Relaxed structures from a DFT study of Al on Si's site at the Frank partial of interstitial type in Si (Fd-3m)

They can include metastable forms and reference structures, such as a clean host or a free molecule. Learned potentials proposed many of the starting structures, and made any amorphous part.

The host alone in the dipole's cell (Si624), relaxed in r2SCAN:
624
Lattice="20.0514 -20.3168 -0.0005 20.2121 20.3168 -0.0013 0 0 15.3992" pbc="T T T"
Si 25.357 -12.39 0.02
Si 18.647 -9.758 0.018
Si 14.114 -9.167 0.003
Si 20.896 -9.009 0.039
Si 14.132 -6.774 0.042
Si 25.56 6.786 0.041
Si 18.796 9.021 0.039
Si 25.578 9.178 0.002
Si 21.044 9.77 0.017
Si 14.335 12.402 0.02
Si 25.372 -10.046 0.059
Si 27.656 -9.516 0.103
Si 27.653 -7.134 0.119
Si 20.921 -6.658 0.079
Si 29.916 -6.552 0.131
Si 23.199 -5.969 0.1
Si 16.366 -5.9 0.067
Si 23.243 -3.593 0.14
Si 16.38 -3.519 0.118
Si 11.798 -2.813 0.12
Si 18.658 -2.738 0.129
Si 21.033 2.75 0.128
Si 27.894 2.825 0.119
Si 23.311 3.531 0.118
Si 16.449 3.605 0.14
Si 23.325 5.912 0.066
Si 16.492 5.981 0.1
Si 9.775 6.564 0.132
Si 18.771 6.67 0.079
Si 12.039 7.146 0.119
Si 12.036 9.528 0.103
Si 14.32 10.059 0.058
Si 29.935 -4.154 0.176
Si 25.529 -2.883 0.167
Si 18.708 -0.366 0.192
Si 20.983 0.378 0.192
Si 14.163 2.896 0.168
Si 9.756 4.166 0.177
Si 25.518 -0.462 0.279
Si 14.173 0.474 0.28
Si 11.913 -0.295 0.425
Si 27.778 0.307 0.425
Si 8.301 -1.34 1.472
Si 31.391 1.351 1.47
Si 6.013 -1.136 1.596
Si 33.678 1.148 1.596
Si 19.749 -19.147 1.748
Si 35.847 -1.945 1.736
Si 33.737 -1.114 1.653
Si 5.955 1.125 1.655
Si 3.845 1.957 1.737
Si 37.814 1.98 1.73
Si 22.09 18.349 1.73
Si 19.943 19.159 1.747
Si 17.561 -15.995 1.834
Si 6.386 -4.769 1.839
Si 8.503 -3.636 1.839
Si 31.188 3.647 1.838
Si 33.306 4.781 1.838
Si 22.131 16.007 1.834
Si 24.118 -16.06 1.868
Si 19.756 -15.203 1.853
Si 13.079 -13.21 1.866
Si 26.441 -13.25 1.944
Si 19.753 -12.872 1.897
Si 15.262 -12.233 1.887
Si 21.988 -12.143 1.919
Si 15.271 -9.875 1.925
Si 10.807 -9.577 1.891
Si 17.499 -9.019 1.946
Si 10.854 -7.198 1.887
Si 33.33 -4.729 1.896
Si 35.625 -4.245 1.867
Si 6.362 4.741 1.897
Si 28.838 7.209 1.886
Si 22.192 9.031 1.945
Si 28.885 9.589 1.889
Si 24.421 9.887 1.924
Si 17.704 12.155 1.918
Si 24.43 12.245 1.885
Si 19.939 12.884 1.896
Si 26.613 13.222 1.864
Si 13.25 13.262 1.944
Si 19.936 15.215 1.852
Si 28.739 -10.437 2.031
Si 22.009 -9.808 1.961
Si 24.284 -9.18 1.986
Si 30.999 -7.488 2.041
Si 24.306 -6.816 2.022
Si 17.516 -6.657 1.988
Si 26.586 -6.198 2.047
Si 12.975 -6.033 1.97
Si 19.779 -5.882 2.007
Si 12.965 -3.596 2.035
Si 19.811 -3.518 2.05
Si 24.466 2.749 2.049
Si 19.88 3.53 2.049
Si 26.726 3.608 2.034
Si 19.913 5.893 2.007
Si 26.716 6.045 1.969
Si 13.105 6.21 2.048
Si 22.175 6.669 1.987
Si 15.385 6.829 2.022
Si 8.693 7.5 2.042
Si 15.407 9.192 1.985
Si 17.683 9.82 1.96
Si 10.953 10.449 2.031
Si 26.623 -3.79 2.083
Si 28.901 -3.146 2.136
Si 22.099 -2.787 2.068
Si 15.226 -2.737 2.05
Si 22.123 -0.41 2.125
Si 17.568 0.422 2.125
Si 17.593 2.799 2.068
Si 10.791 3.158 2.136
Si 13.069 3.802 2.083
Si 15.302 -0.341 2.177
Si 24.389 0.353 2.177
Si 28.815 -0.707 2.424
Si 10.877 0.719 2.425
Si 8.827 -0.069 3.334
Si 30.865 0.081 3.333
Si 5.037 -1.928 3.543
Si 34.654 1.939 3.543
Si 32.537 -1.584 3.573
Si 2.883 -1.159 3.646
Si 36.809 1.17 3.644
Si 7.155 1.597 3.575
Si 20.761 -18.343 3.678
Si 36.846 -1.143 3.66
Si 2.847 1.155 3.662
Si 18.932 18.354 3.677
Si 20.832 -16 3.773
Si 23.048 -15.261 3.796
Si 16.466 -15.229 3.765
Si 16.429 -12.907 3.808
Si 23.078 -12.948 3.841
Si 18.642 -12.099 3.826
Si 11.953 -10.235 3.817
Si 9.706 -6.543 3.802
Si 5.182 -4.217 3.755
Si 9.726 -4.152 3.787
Si 32.247 -3.87 3.818
Si 7.444 3.882 3.819
Si 29.965 4.164 3.786
Si 34.51 4.229 3.753
Si 29.986 6.554 3.801
Si 32.121 7.717 3.794
Si 27.738 10.247 3.815
Si 21.05 12.111 3.825
Si 27.783 12.612 3.794
Si 23.262 12.919 3.806
Si 16.614 12.96 3.84
Si 23.226 15.241 3.764
Si 16.644 15.273 3.795
Si 18.86 16.012 3.773
Si 25.357 -12.39 3.87
Si 25.372 -10.047 3.908
Si 18.647 -9.758 3.868
Si 14.114 -9.167 3.853
Si 20.896 -9.009 3.889
Si 14.132 -6.774 3.892
Si 20.921 -6.658 3.929
Si 23.199 -5.969 3.95
Si 16.366 -5.9 3.917
Si 23.325 5.912 3.916
Si 16.492 5.981 3.95
Si 18.771 6.67 3.929
Si 25.56 6.786 3.891
Si 18.796 9.021 3.888
Si 25.578 9.178 3.852
Si 21.044 9.77 3.867
Si 14.32 10.059 3.908
Si 14.335 12.402 3.87
Si 27.656 -9.516 3.952
Si 27.653 -7.134 3.969
Si 29.916 -6.552 3.981
Si 29.935 -4.154 4.026
Si 23.242 -3.593 3.99
Si 16.38 -3.519 3.968
Si 25.529 -2.883 4.017
Si 11.798 -2.813 3.97
Si 18.658 -2.738 3.979
Si 18.708 -0.366 4.042
Si 20.983 0.378 4.042
Si 21.033 2.75 3.978
Si 27.894 2.825 3.969
Si 14.163 2.896 4.018
Si 23.312 3.531 3.967
Si 16.449 3.605 3.99
Si 9.757 4.167 4.026
Si 9.775 6.564 3.982
Si 12.039 7.146 3.969
Si 12.036 9.529 3.952
Si 25.518 -0.461 4.129
Si 14.173 0.474 4.13
Si 11.913 -0.295 4.275
Si 27.778 0.307 4.274
Si 8.302 -1.34 5.322
Si 31.39 1.352 5.32
Si 6.014 -1.136 5.446
Si 33.678 1.148 5.446
Si 33.738 -1.114 5.503
Si 5.955 1.126 5.505
Si 19.749 -19.147 5.598
Si 35.847 -1.945 5.586
Si 3.845 1.957 5.587
Si 37.814 1.98 5.579
Si 22.09 18.349 5.58
Si 19.943 19.159 5.597
Si 24.118 -16.06 5.718
Si 17.561 -15.995 5.684
Si 19.755 -15.203 5.703
Si 13.079 -13.21 5.716
Si 19.753 -12.872 5.746
Si 15.262 -12.233 5.737
Si 10.807 -9.577 5.741
Si 10.854 -7.197 5.737
Si 6.386 -4.769 5.689
Si 33.33 -4.729 5.746
Si 35.625 -4.244 5.717
Si 8.503 -3.636 5.689
Si 31.189 3.648 5.688
Si 6.362 4.741 5.747
Si 33.306 4.781 5.688
Si 28.838 7.209 5.736
Si 28.885 9.589 5.739
Si 24.43 12.245 5.735
Si 19.939 12.884 5.746
Si 26.613 13.222 5.714
Si 19.937 15.215 5.702
Si 22.131 16.007 5.683
Si 26.441 -13.25 5.794
Si 21.988 -12.143 5.769
Si 15.271 -9.875 5.775
Si 22.009 -9.808 5.811
Si 24.284 -9.18 5.835
Si 17.499 -9.019 5.796
Si 17.517 -6.657 5.838
Si 12.975 -6.033 5.82
Si 26.717 6.045 5.819
Si 22.175 6.669 5.837
Si 22.193 9.031 5.795
Si 15.407 9.192 5.835
Si 17.683 9.82 5.81
Si 24.421 9.887 5.773
Si 17.704 12.155 5.768
Si 13.251 13.262 5.794
Si 28.739 -10.436 5.881
Si 30.999 -7.488 5.89
Si 24.306 -6.816 5.871
Si 26.586 -6.198 5.897
Si 19.779 -5.882 5.857
Si 26.623 -3.79 5.933
Si 12.965 -3.596 5.885
Si 19.811 -3.518 5.899
Si 22.099 -2.787 5.918
Si 15.226 -2.737 5.9
Si 24.466 2.749 5.899
Si 17.593 2.799 5.918
Si 19.881 3.53 5.899
Si 26.726 3.608 5.884
Si 13.069 3.802 5.933
Si 19.913 5.894 5.857
Si 13.105 6.21 5.897
Si 15.385 6.829 5.871
Si 8.693 7.5 5.891
Si 10.953 10.449 5.881
Si 28.901 -3.145 5.985
Si 22.123 -0.41 5.975
Si 15.302 -0.34 6.027
Si 17.568 0.422 5.975
Si 24.389 0.353 6.027
Si 10.79 3.158 5.986
Si 28.814 -0.707 6.274
Si 10.877 0.719 6.275
Si 8.827 -0.069 7.184
Si 30.865 0.081 7.182
Si 5.037 -1.927 7.393
Si 32.537 -1.584 7.422
Si 7.155 1.596 7.424
Si 34.655 1.939 7.392
Si 20.761 -18.342 7.528
Si 2.883 -1.159 7.495
Si 36.846 -1.143 7.51
Si 2.846 1.155 7.512
Si 36.81 1.171 7.494
Si 18.931 18.354 7.527
Si 20.832 -16 7.623
Si 23.048 -15.261 7.646
Si 16.466 -15.229 7.615
Si 5.182 -4.216 7.605
Si 9.727 -4.152 7.637
Si 29.965 4.164 7.636
Si 34.51 4.229 7.603
Si 32.121 7.717 7.644
Si 27.783 12.611 7.644
Si 23.226 15.241 7.614
Si 16.644 15.273 7.645
Si 18.86 16.012 7.622
Si 16.43 -12.907 7.657
Si 23.078 -12.948 7.691
Si 25.357 -12.39 7.72
Si 18.642 -12.099 7.675
Si 11.953 -10.235 7.666
Si 18.647 -9.758 7.718
Si 14.114 -9.167 7.703
Si 20.896 -9.009 7.739
Si 14.132 -6.774 7.742
Si 9.706 -6.543 7.652
Si 32.247 -3.87 7.667
Si 7.444 3.882 7.669
Si 29.986 6.555 7.651
Si 25.56 6.786 7.741
Si 18.796 9.021 7.738
Si 25.578 9.178 7.701
Si 21.044 9.77 7.717
Si 27.739 10.247 7.665
Si 21.05 12.111 7.674
Si 14.335 12.402 7.719
Si 23.263 12.919 7.656
Si 16.614 12.96 7.69
Si 25.372 -10.046 7.758
Si 27.656 -9.516 7.802
Si 27.653 -7.134 7.819
Si 20.921 -6.658 7.779
Si 29.916 -6.552 7.831
Si 23.2 -5.969 7.8
Si 16.366 -5.9 7.767
Si 23.243 -3.593 7.84
Si 16.38 -3.519 7.818
Si 11.798 -2.813 7.82
Si 18.658 -2.738 7.829
Si 21.033 2.75 7.828
Si 27.894 2.825 7.818
Si 23.312 3.531 7.817
Si 16.449 3.605 7.84
Si 23.325 5.912 7.766
Si 16.492 5.981 7.8
Si 9.775 6.564 7.831
Si 18.771 6.67 7.778
Si 12.039 7.146 7.819
Si 12.036 9.528 7.802
Si 14.32 10.059 7.758
Si 29.935 -4.154 7.875
Si 25.529 -2.883 7.867
Si 18.708 -0.366 7.892
Si 20.983 0.378 7.892
Si 14.163 2.896 7.867
Si 9.756 4.166 7.876
Si 25.518 -0.461 7.979
Si 14.173 0.474 7.979
Si 11.913 -0.295 8.125
Si 27.778 0.307 8.124
Si 8.302 -1.339 9.171
Si 31.391 1.351 9.17
Si 6.014 -1.136 9.296
Si 33.678 1.148 9.295
Si 19.749 -19.147 9.448
Si 35.847 -1.945 9.436
Si 33.737 -1.114 9.353
Si 5.955 1.125 9.355
Si 3.845 1.957 9.437
Si 37.814 1.98 9.429
Si 22.09 18.349 9.43
Si 19.944 19.159 9.447
Si 17.561 -15.995 9.534
Si 6.386 -4.769 9.539
Si 8.504 -3.636 9.539
Si 31.188 3.647 9.537
Si 33.306 4.781 9.538
Si 22.131 16.007 9.533
Si 24.118 -16.06 9.568
Si 19.756 -15.203 9.553
Si 13.079 -13.21 9.566
Si 26.441 -13.25 9.644
Si 19.753 -12.872 9.596
Si 15.262 -12.233 9.586
Si 21.988 -12.143 9.618
Si 15.271 -9.875 9.624
Si 10.807 -9.577 9.59
Si 17.499 -9.019 9.646
Si 10.854 -7.198 9.586
Si 33.33 -4.729 9.595
Si 35.626 -4.245 9.567
Si 6.362 4.741 9.597
Si 28.838 7.209 9.585
Si 22.193 9.031 9.645
Si 28.885 9.589 9.589
Si 24.421 9.887 9.623
Si 17.704 12.155 9.618
Si 24.43 12.245 9.585
Si 19.939 12.884 9.595
Si 26.613 13.222 9.564
Si 13.25 13.262 9.644
Si 19.937 15.215 9.552
Si 28.739 -10.436 9.731
Si 22.009 -9.808 9.661
Si 24.284 -9.18 9.685
Si 30.999 -7.488 9.74
Si 24.306 -6.816 9.721
Si 17.517 -6.657 9.688
Si 26.586 -6.198 9.747
Si 12.975 -6.033 9.67
Si 19.779 -5.882 9.707
Si 12.965 -3.596 9.735
Si 19.811 -3.518 9.749
Si 15.226 -2.737 9.75
Si 24.466 2.749 9.749
Si 19.881 3.53 9.749
Si 26.726 3.608 9.734
Si 19.913 5.893 9.707
Si 26.716 6.045 9.669
Si 13.105 6.21 9.747
Si 22.175 6.669 9.687
Si 15.385 6.829 9.721
Si 8.693 7.5 9.741
Si 15.407 9.192 9.685
Si 17.683 9.82 9.66
Si 10.953 10.449 9.731
Si 26.623 -3.79 9.782
Si 28.901 -3.145 9.835
Si 22.099 -2.787 9.768
Si 22.123 -0.41 9.824
Si 17.568 0.422 9.825
Si 17.593 2.799 9.768
Si 10.791 3.158 9.836
Si 13.069 3.802 9.783
Si 15.302 -0.341 9.877
Si 24.389 0.353 9.876
Si 28.815 -0.707 10.124
Si 10.877 0.719 10.124
Si 8.827 -0.069 11.034
Si 30.866 0.081 11.032
Si 5.037 -1.928 11.243
Si 34.655 1.939 11.243
Si 32.538 -1.585 11.273
Si 2.883 -1.159 11.345
Si 36.809 1.171 11.344
Si 7.155 1.597 11.274
Si 20.761 -18.343 11.377
Si 36.846 -1.143 11.36
Si 2.847 1.155 11.361
Si 18.932 18.354 11.376
Si 20.832 -16 11.473
Si 23.048 -15.261 11.496
Si 16.466 -15.229 11.465
Si 16.429 -12.907 11.507
Si 23.078 -12.948 11.54
Si 18.642 -12.099 11.525
Si 11.953 -10.235 11.516
Si 9.706 -6.543 11.501
Si 5.182 -4.217 11.455
Si 9.726 -4.152 11.487
Si 32.247 -3.87 11.517
Si 7.444 3.882 11.518
Si 29.965 4.164 11.486
Si 34.51 4.228 11.453
Si 29.986 6.554 11.5
Si 32.121 7.717 11.494
Si 27.738 10.247 11.515
Si 21.05 12.111 11.524
Si 27.783 12.612 11.494
Si 23.262 12.919 11.506
Si 16.614 12.96 11.54
Si 23.226 15.241 11.464
Si 16.644 15.273 11.495
Si 18.86 16.012 11.472
Si 25.357 -12.39 11.57
Si 25.372 -10.047 11.608
Si 18.647 -9.758 11.567
Si 14.114 -9.167 11.552
Si 20.896 -9.009 11.589
Si 14.132 -6.774 11.592
Si 20.921 -6.658 11.629
Si 23.199 -5.969 11.65
Si 16.366 -5.9 11.617
Si 23.325 5.912 11.616
Si 16.492 5.981 11.649
Si 18.771 6.67 11.628
Si 25.56 6.786 11.591
Si 18.796 9.021 11.588
Si 25.578 9.178 11.551
Si 21.044 9.77 11.567
Si 14.32 10.059 11.608
Si 14.335 12.402 11.569
Si 27.656 -9.516 11.652
Si 27.653 -7.134 11.668
Si 29.916 -6.552 11.68
Si 29.935 -4.154 11.725
Si 23.242 -3.593 11.69
Si 16.38 -3.519 11.668
Si 25.529 -2.884 11.717
Si 11.798 -2.813 11.669
Si 18.658 -2.738 11.678
Si 18.708 -0.366 11.742
Si 20.983 0.378 11.742
Si 21.033 2.75 11.678
Si 27.894 2.825 11.668
Si 14.163 2.896 11.717
Si 23.312 3.531 11.667
Si 16.449 3.605 11.69
Si 9.757 4.167 11.726
Si 9.775 6.564 11.681
Si 12.039 7.146 11.669
Si 12.036 9.528 11.652
Si 25.518 -0.462 11.829
Si 14.173 0.474 11.829
Si 11.913 -0.295 11.975
Si 27.778 0.307 11.974
Si 8.302 -1.34 13.021
Si 31.391 1.352 13.02
Si 6.014 -1.136 13.145
Si 33.678 1.148 13.145
Si 33.738 -1.114 13.203
Si 5.954 1.125 13.204
Si 19.749 -19.147 13.298
Si 35.847 -1.945 13.286
Si 3.845 1.956 13.287
Si 37.814 1.98 13.279
Si 22.09 18.349 13.28
Si 19.943 19.159 13.297
Si 24.118 -16.06 13.418
Si 17.561 -15.995 13.384
Si 19.755 -15.203 13.402
Si 13.079 -13.21 13.415
Si 19.753 -12.872 13.446
Si 15.262 -12.233 13.436
Si 10.807 -9.577 13.44
Si 10.854 -7.198 13.436
Si 6.386 -4.769 13.389
Si 33.33 -4.729 13.445
Si 35.625 -4.245 13.417
Si 8.503 -3.636 13.389
Si 31.189 3.648 13.387
Si 6.362 4.741 13.447
Si 33.306 4.781 13.387
Si 28.838 7.209 13.435
Si 28.885 9.589 13.439
Si 24.43 12.245 13.435
Si 19.939 12.884 13.445
Si 26.613 13.222 13.414
Si 19.937 15.215 13.402
Si 22.131 16.007 13.383
Si 26.441 -13.25 13.494
Si 21.988 -12.143 13.468
Si 15.271 -9.875 13.474
Si 22.009 -9.808 13.51
Si 24.284 -9.18 13.535
Si 17.499 -9.019 13.496
Si 17.517 -6.657 13.538
Si 12.975 -6.033 13.52
Si 26.717 6.045 13.519
Si 22.175 6.669 13.537
Si 22.193 9.031 13.495
Si 15.407 9.192 13.535
Si 17.683 9.82 13.51
Si 24.421 9.887 13.473
Si 17.704 12.155 13.468
Si 13.251 13.262 13.493
Si 28.739 -10.436 13.58
Si 30.999 -7.488 13.59
Si 24.306 -6.816 13.571
Si 26.586 -6.198 13.597
Si 19.779 -5.882 13.557
Si 26.623 -3.79 13.632
Si 12.965 -3.596 13.584
Si 19.811 -3.518 13.599
Si 22.099 -2.787 13.618
Si 15.226 -2.737 13.6
Si 24.466 2.749 13.599
Si 17.593 2.799 13.617
Si 19.881 3.53 13.599
Si 26.726 3.608 13.583
Si 13.069 3.802 13.633
Si 19.913 5.893 13.556
Si 13.105 6.21 13.597
Si 15.385 6.829 13.571
Si 8.693 7.5 13.591
Si 10.953 10.449 13.581
Si 28.901 -3.145 13.685
Si 22.123 -0.41 13.674
Si 15.302 -0.341 13.727
Si 17.568 0.422 13.674
Si 24.389 0.353 13.726
Si 10.79 3.158 13.686
Si 28.814 -0.707 13.974
Si 10.877 0.719 13.974
Si 8.827 -0.069 14.884
Si 30.865 0.081 14.882
Si 5.037 -1.927 15.092
Si 32.537 -1.585 15.122
Si 7.154 1.596 15.124
Si 34.655 1.939 15.092
Si 20.76 -18.342 15.227
Si 2.883 -1.159 15.195
Si 36.846 -1.143 15.21
Si 2.846 1.155 15.211
Si 36.809 1.17 15.194
Si 18.931 18.354 15.226
Si 20.832 -16 15.323
Si 23.048 -15.261 15.345
Si 16.466 -15.229 15.315
Si 5.182 -4.216 15.305
Si 9.726 -4.152 15.337
Si 29.965 4.164 15.335
Si 34.51 4.229 15.303
Si 32.121 7.717 15.344
Si 27.783 12.611 15.344
Si 23.226 15.241 15.314
Si 16.644 15.273 15.345
Si 18.86 16.012 15.322
Si 16.429 -12.907 15.357
Si 23.078 -12.948 15.39
Si 18.642 -12.099 15.375
Si 11.953 -10.235 15.366
Si 9.706 -6.543 15.351
Si 32.247 -3.87 15.367
Si 7.444 3.882 15.368
Si 29.986 6.554 15.35
Si 27.739 10.247 15.365
Si 21.05 12.111 15.374
Si 23.263 12.919 15.356
Si 16.614 12.96 15.39
